Relaxed structures: Sc4SeS3

One point defect at a time was put into Sc4SeS3: S vacancy (site 2 of 2); Sc vacancy (next to 3 S and 3 Se). The perfect cell has 48 atoms. Its lattice was held, and the atoms relaxed.

Sc4SeS3 (P63/mmc), relaxed in r2SCAN:
{"group": "P6_3/mmc", "cell": {"a": 3.701, "c": 24.695}, "sites": [["S", "2a", 0, 0, 0], ["S", "4f", "1/3", "2/3", 0.1215], ["Sc", "4e", 0, 0, 0.1785], ["Sc", "4f", "1/3", "2/3", 0.5638], ["Se", "2d", "1/3", "2/3", 0.75]]}

Sc4SeS3 (P63/mmc), relaxed in PBEsol:
{"group": "P6_3/mmc", "cell": {"a": 3.651, "c": 24.48}, "sites": [["S", "2a", 0, 0, 0], ["S", "4f", "1/3", "2/3", 0.1213], ["Sc", "4e", 0, 0, 0.1784], ["Sc", "4f", "1/3", "2/3", 0.5636], ["Se", "2d", "1/3", "2/3", 0.75]]}

A neutral S vacancy (site 2 of 2) in Sc4SeS3 (P63/mmc), 48-atom cell, relaxed in r2SCAN:
{"group": "P31m", "cell": {"a": 6.41, "c": 24.695}, "sites": [["S", "1a", 0, 0, 0.8778], ["S", "2b", "1/3", "2/3", 0.6213], ["S", "2b", "1/3", "2/3", 0.8778], ["S", "3c", 0, 0.3325, 0.3794], ["S", "3c", 0, 0.3332, 0.1216], ["S", "3c", 0, 0.667, 0.9998], ["S", "3c", 0, 0.6702, 0.5013], ["Sc", "1a", 0, 0, 0.0639], ["Sc", "1a", 0, 0, 0.4378], ["Sc", "2b", "1/3", "2/3", 0.0637], ["Sc", "2b", "1/3", "2/3", 0.4375], ["Sc", "3c", 0, 0.3346, 0.9358], ["Sc", "3c", 0, 0.3457, 0.5631], ["Sc", "3c", 0, 0.6618, 0.6779], ["Sc", "3c", 0, 0.6656, 0.3222], ["Sc", "3c", 0, 0.666, 0.1788], ["Sc", "3c", 0, 0.6661, 0.8206], ["Se", "1a", 0, 0, 0.2505], ["Se", "2b", "1/3", "2/3", 0.2505], ["Se", "3c", 0, 0.3316, 0.7485]]}

A neutral S vacancy (site 2 of 2) in Sc4SeS3 (P63/mmc), 48-atom cell, relaxed in PBEsol:
{"group": "P31m", "cell": {"a": 6.323, "c": 24.48}, "sites": [["S", "1a", 0, 0, 0.878], ["S", "2b", "1/3", "2/3", 0.621], ["S", "2b", "1/3", "2/3", 0.878], ["S", "3c", 0, 0.3326, 0.3796], ["S", "3c", 0, 0.3332, 0.1214], ["S", "3c", 0, 0.667, 0.9998], ["S", "3c", 0, 0.6705, 0.5013], ["Sc", "1a", 0, 0, 0.0636], ["Sc", "1a", 0, 0, 0.4382], ["Sc", "2b", "1/3", "2/3", 0.0634], ["Sc", "2b", "1/3", "2/3", 0.4378], ["Sc", "3c", 0, 0.3342, 0.9361], ["Sc", "3c", 0, 0.3465, 0.5624], ["Sc", "3c", 0, 0.6609, 0.678], ["Sc", "3c", 0, 0.6659, 0.3224], ["Sc", "3c", 0, 0.666, 0.1786], ["Sc", "3c", 0, 0.6664, 0.8208], ["Se", "1a", 0, 0, 0.2505], ["Se", "2b", "1/3", "2/3", 0.2505], ["Se", "3c", 0, 0.3314, 0.7485]]}

A neutral Sc vacancy (next to 3 S and 3 Se) in Sc4SeS3 (P63/mmc), 48-atom cell, relaxed in r2SCAN:
{"group": "P31m", "cell": {"a": 6.41, "c": 24.695}, "sites": [["S", "1a", 0, 0, 0], ["S", "1a", 0, 0, 0.4996], ["S", "2b", "1/3", "2/3", 0.0011], ["S", "2b", "1/3", "2/3", 0.4995], ["S", "3c", 0, 0.3333, 0.6212], ["S", "3c", 0, 0.3342, 0.879], ["S", "3c", 0, 0.6663, 0.1229], ["S", "3c", 0, 0.668, 0.3776], ["Sc", "1a", 0, 0, 0.3177], ["Sc", "1a", 0, 0, 0.6783], ["Sc", "1a", 0, 0, 0.8213], ["Sc", "2b", "1/3", "2/3", 0.1795], ["Sc", "2b", "1/3", "2/3", 0.3192], ["Sc", "2b", "1/3", "2/3", 0.6783], ["Sc", "2b", "1/3", "2/3", 0.8217], ["Sc", "3c", 0, 0.3261, 0.0639], ["Sc", "3c", 0, 0.3335, 0.4365], ["Sc", "3c", 0, 0.6666, 0.563], ["Sc", "3c", 0, 0.6691, 0.9375], ["Se", "3c", 0, 0.3342, 0.2505], ["Se", "3c", 0, 0.6667, 0.75]]}

A neutral Sc vacancy (next to 3 S and 3 Se) in Sc4SeS3 (P63/mmc), 48-atom cell, relaxed in PBEsol:
{"group": "P31m", "cell": {"a": 6.323, "c": 24.48}, "sites": [["S", "1a", 0, 0, 0.0004], ["S", "1a", 0, 0, 0.4994], ["S", "2b", "1/3", "2/3", 0.0012], ["S", "2b", "1/3", "2/3", 0.4994], ["S", "3c", 0, 0.3333, 0.6209], ["S", "3c", 0, 0.3339, 0.8794], ["S", "3c", 0, 0.6673, 0.3776], ["S", "3c", 0, 0.6705, 0.1234], ["Sc", "1a", 0, 0, 0.3185], ["Sc", "1a", 0, 0, 0.6781], ["Sc", "1a", 0, 0, 0.8216], ["Sc", "2b", "1/3", "2/3", 0.1792], ["Sc", "2b", "1/3", "2/3", 0.319], ["Sc", "2b", "1/3", "2/3", 0.6781], ["Sc", "2b", "1/3", "2/3", 0.8219], ["Sc", "3c", 0, 0.3288, 0.0639], ["Sc", "3c", 0, 0.3334, 0.4365], ["Sc", "3c", 0, 0.6666, 0.5626], ["Sc", "3c", 0, 0.6683, 0.938], ["Se", "3c", 0, 0.3316, 0.25], ["Se", "3c", 0, 0.6668, 0.75]]}
